Relaxed surfaces of Ca3MgZrHf3O12 (P1)

Miller indices refer to the conventional cell with roughly a = 5.5 Å, b = 5.7 Å, c = 7.9 Å, alpha = 90.0°, beta = 90.0°, gamma = 90.0°. A slab's termination, or an adsorbate's site, needn't be the most stable one. Unless it was free, the lattice is the bulk crystal's, which may come from another functional.

A (001) slab (6 Ca, 6 Hf, 2 Mg, 24 O and 2 Zr atoms), relaxed in r2SCAN with the first 14 atoms held:
40
Lattice="5.5062 0 0 0.0136 5.6677 0 0 0 29.4967" pbc="T T F"
O 1.672 3.98 12.974
O 1.081 1.108 13.075
Zr 5.493 2.83 13.494
Hf 2.785 5.629 13.487
O 4.55 4.646 13.826
O 3.722 1.813 14.039
Ca 0.008 0.255 15.471
O 0.729 2.585 15.47
Mg 2.717 2.953 15.487
O 2.272 5.175 15.458
O 3.746 1.783 16.897
O 4.534 4.596 17.074
Hf 5.498 2.813 17.432
Hf 2.788 5.612 17.437
Ca 0.223 0.29 7.6
O 0.699 2.505 7.585
O 2.317 5.152 7.573
Mg 2.457 3.211 8.015
O 3.708 1.844 8.883
O 4.601 4.662 9.153
Hf 5.469 2.825 9.443
Hf 2.813 0.023 9.452
O 1.064 1.067 9.887
O 1.75 3.895 9.899
O 3.34 0.247 11.494
Ca 2.652 2.522 11.521
O 4.94 2.969 11.482
Ca 0.105 5.338 11.484
O 1.084 1.097 17.854
O 1.661 3.965 17.965
O 3.364 0.186 19.433
O 4.916 2.952 19.437
Ca 0.169 5.352 19.527
Ca 2.604 2.545 19.552
O 1.2 1.21 20.989
O 1.597 4.055 21.019
Hf 2.888 5.615 21.339
Zr 5.389 2.763 21.382
O 4.472 4.528 21.791
O 3.81 1.676 21.865

A (001) slab (6 Ca, 6 Hf, 2 Mg, 24 O and 2 Zr atoms), relaxed in r2SCAN with the first 14 atoms held:
40
Lattice="5.5062 0 0 0.0136 5.6677 0 0 0 29.5066" pbc="T T F"
Hf 2.785 5.629 12.048
Zr 5.493 2.83 12.055
O 4.55 4.646 12.387
O 3.722 1.813 12.599
Ca 0.008 0.255 14.032
O 0.729 2.585 14.031
Mg 2.717 2.953 14.048
O 2.272 5.175 14.019
O 3.746 1.783 15.458
O 4.534 4.596 15.635
Hf 5.498 2.813 15.993
Hf 2.788 5.612 15.998
O 1.076 1.088 16.392
O 1.672 3.952 16.486
O 3.818 1.688 7.64
O 4.442 4.523 7.69
Hf 5.386 2.789 8.121
Hf 2.878 5.638 8.135
O 1.187 1.239 8.48
O 1.566 4.075 8.452
Ca 2.599 2.568 9.909
O 3.346 0.205 10.046
O 4.909 2.968 10.034
Ca 0.158 5.381 9.951
O 1.666 3.986 11.505
O 1.08 1.11 11.629
Ca 2.66 2.503 17.948
O 3.344 0.225 17.991
O 4.947 2.953 17.988
Ca 0.109 5.32 17.993
O 1.074 1.033 19.594
O 1.776 3.868 19.582
Zr 5.473 2.801 20.045
Hf 2.833 5.666 20.034
O 4.616 4.655 20.333
O 3.704 1.815 20.622
Mg 2.465 3.185 21.474
Ca 0.231 0.264 21.894
O 0.712 2.474 21.908
O 2.321 5.122 21.915

A (100) slab (6 Ca, 6 Hf, 2 Mg, 24 O and 2 Zr atoms), relaxed in r2SCAN with the first 16 atoms held:
40
Lattice="5.6677 0 0 -0.0189 7.9482 0 0 0 25.4525" pbc="T T F"
O 2.989 5.956 10.776
Zr 2.862 0.025 11.337
Hf 2.845 3.963 11.339
Ca 0.287 2.003 11.364
Ca 5.364 5.969 11.449
O 2.619 2.002 12.079
O 1.122 4.363 12.427
O 1.124 7.555 12.436
O 3.988 4.458 13.016
O 3.998 7.455 13.021
O 5.212 1.991 13.616
Ca 2.544 5.966 14.007
Hf 0 0.02 14.129
Mg 2.992 2.021 14.066
Hf 5.65 3.97 14.129
O 0.262 5.965 14.689
O 3.669 0.125 7.81
O 3.644 3.816 7.82
O 0.392 1.992 7.902
Mg 2.44 2.006 8.427
O 0.213 5.957 8.506
Ca 2.652 5.963 8.484
Hf 5.451 0.125 8.559
Hf 5.432 3.848 8.569
O 1.706 0.46 9.683
O 1.677 3.515 9.705
O 4.716 0.323 10.37
O 4.676 3.65 10.374
O 1.91 0.526 14.968
O 1.891 3.484 14.976
O 4.6 3.721 15.845
O 4.639 0.255 15.863
O 3.055 5.951 16.695
Zr 2.671 0.11 16.784
Hf 2.657 3.884 16.767
Ca 5.505 5.961 16.948
Ca 5.495 2.005 17.226
O 3.159 2.012 17.478
O 0.96 4.04 17.684
O 0.961 7.89 17.701

A (1-10) slab (9 Ca, 9 Hf, 3 Mg, 36 O and 3 Zr atoms), relaxed in r2SCAN with the first 20 atoms held:
60
Lattice="7.9115 0 0 -0.009 7.9482 0 0 0 25.7442" pbc="T T F"
Mg 3.792 2.032 11.512
Ca 7.881 2.015 11.455
O 6.284 0.37 11.648
O 1.311 4.375 11.633
O 1.32 7.568 11.633
O 6.237 3.619 11.664
Ca 3.432 5.977 11.775
Ca 7.519 5.982 11.921
O 3.676 0.586 13.031
O 3.672 3.445 13.063
O 5.345 5.973 13.09
Hf 1.686 0.036 13.643
Zr 5.641 0.043 13.591
O 1.004 2.007 13.588
Hf 1.677 3.986 13.649
Hf 5.631 3.98 13.598
O 2.268 5.981 13.854
O 7.62 4.475 14.006
O 7.632 7.472 13.997
O 5.983 2.021 14.29
Ca 3.896 2.056 7.646
O 2.177 0.62 7.718
O 2.153 3.432 7.724
O 5.445 4.354 7.704
O 5.487 7.517 7.699
Ca 7.248 5.946 7.837
Mg 0.733 2.014 8.022
Ca 3.817 5.962 7.987
O 1.469 5.97 8.952
O 7.747 0.598 9.181
O 7.744 3.43 9.198
Hf 5.779 0.049 9.649
Hf 1.81 4.045 9.637
Zr 1.818 7.917 9.621
O 5.016 1.994 9.671
Hf 5.766 3.946 9.668
O 6.355 5.966 9.906
O 3.772 4.519 10
O 3.784 7.406 9.982
O 2.138 2.022 10.293
Ca 3.821 2.016 15.371
O 2.253 0.317 15.635
O 2.232 3.696 15.639
O 5.091 4.408 15.591
O 5.085 7.564 15.599
Ca 7.455 5.986 15.833
Mg 7.177 2.02 15.937
Ca 3.368 5.989 15.91
O 7.533 0.319 16.976
O 7.533 3.71 16.989
O 5.376 2.014 17.189
O 1.373 5.975 17.276
Zr 1.657 0.143 17.522
Hf 1.645 3.898 17.498
Hf 5.472 4.074 17.484
Hf 5.476 7.902 17.485
O 6.042 5.987 17.819
O 3.579 4.312 17.988
O 3.586 7.657 18.009
O 1.657 2.024 18.184

A (010) slab (6 Ca, 6 Hf, 2 Mg, 24 O and 2 Zr atoms), relaxed in r2SCAN with the first 16 atoms held:
40
Lattice="5.5062 0 0 -0.0065 7.9482 0 0 0 25.6711" pbc="T T F"
O 2.259 5.976 10.898
Ca 0.097 1.997 11.064
Hf 2.779 0 11.347
Hf 2.775 3.998 11.34
O 3.338 2.004 11.622
Ca 0.009 5.964 11.646
O 1.088 0.414 12.493
O 1.076 3.607 12.484
O 3.747 4.542 13.178
O 3.723 7.401 13.2
Ca 2.661 2.009 13.906
O 0.73 5.971 13.976
Zr 5.5 -0.001 14.217
Hf 5.498 4.01 14.208
Mg 2.718 5.955 14.344
O 4.938 2.017 14.359
O 3.607 4.331 7.809
O 3.595 7.598 7.822
O 0.684 5.952 8.213
Ca 2.822 2.009 8.334
O 5.206 2.007 8.335
Mg 2.649 5.95 8.484
Hf 5.375 4.087 8.6
Zr 5.373 7.846 8.589
O 1.666 0.525 9.684
O 1.658 3.488 9.671
O 4.609 4.264 10.387
O 4.611 7.684 10.403
O 1.756 3.517 15.232
O 1.75 0.54 15.265
O 4.704 4.363 16.054
O 4.713 7.622 16.089
O 2.51 5.987 16.414
Hf 2.795 0.097 16.842
Hf 2.791 3.924 16.83
Ca 0.195 1.996 17.061
O 3.444 2.015 17.219
Ca 0.38 5.981 17.358
O 1.288 0.057 18.039
O 1.273 3.952 18.016
